Crystal record: V6OsCo (Pm-3)

This crystal was built from V6RuCo (Pm-3; itself a constructed crystal) by replacing Ru by Os.

The geometry is from r2SCAN (VASP, 500 eV cutoff) under symmetry constraints. Single-point runs followed with RPA@r2SCAN (VASP). Values from PBEsol (Quantum ESPRESSO) and the machine-learned potential SevenNet-l3i5 follow a separate relaxation.

Computing times, on virtual CPUs of a shared AMD EPYC server
Method | k-points | One run
r2SCAN (VASP) | 8×8×8 | not given
r2SCAN (GPAW) | 8×8×8 | 3 min on 8 CPUs
PBEsol (Quantum ESPRESSO) | 8×8×8 | not given
r2SCAN+rVV10 (VASP) | 8×8×8 | not given
RPA@r2SCAN (VASP) | n/a | not given
SevenNet-l3i5 | n/a | under 1 s on 1 CPU
One run is the wall time to compute the 8-atom cell from scratch, at fixed geometry with those k-points, plus any analysis of its bands, orbitals and charges, which differs between methods. The RPA's time for a cell covers about twenty starts of its program, on the primitive cell and several k-meshes, which count as one run.

The properties listed below are for a state with no moment on Co. The RPA's numerical error is about 5 meV per atom in a crystal with a clear gap and 15 in one without, or at times three times that, so it doesn't resolve smaller differences. Its formation energies count from magnetic elements whose own energies can be 0.1 to 0.2 eV per atom off. The density of states is a broadened average over interpolated bands, and can be 20% or more from the value at the Fermi level itself.

Property | Method and value
Formation energy (eV/atom) | r2SCAN gives −0.261, PBEsol gives −0.258, RPA@r2SCAN gives −0.241, SevenNet-l3i5 gives −0.264
Volume per atom (Å³) | r2SCAN gives 12.98, PBEsol gives 12.70, SevenNet-l3i5 gives 13.10
Bulk modulus (GPa) | SevenNet-l3i5 gives 247
Density of states at E_F (states/eV per atom) | r2SCAN gives 0.75, PBEsol gives 0.86

It has no band gap in r2SCAN, and the states at the Fermi level are mainly V d.

At 0 K, SevenNet-l3i5 finds no imaginary vibration in a supercell of 64 atoms.

data_V6OsCo
_symmetry_space_group_name_H-M 'Pm-3'
_symmetry_Int_Tables_number 200
_cell_length_a 4.7
_cell_length_b 4.7
_cell_length_c 4.7
_cell_angle_alpha 90
_cell_angle_beta 90
_cell_angle_gamma 90
loop_
_atom_site_label
_atom_site_fract_x
_atom_site_fract_y
_atom_site_fract_z
V1 0 0.5 0.2469
Co1 0 0 0
Os1 0.5 0.5 0.5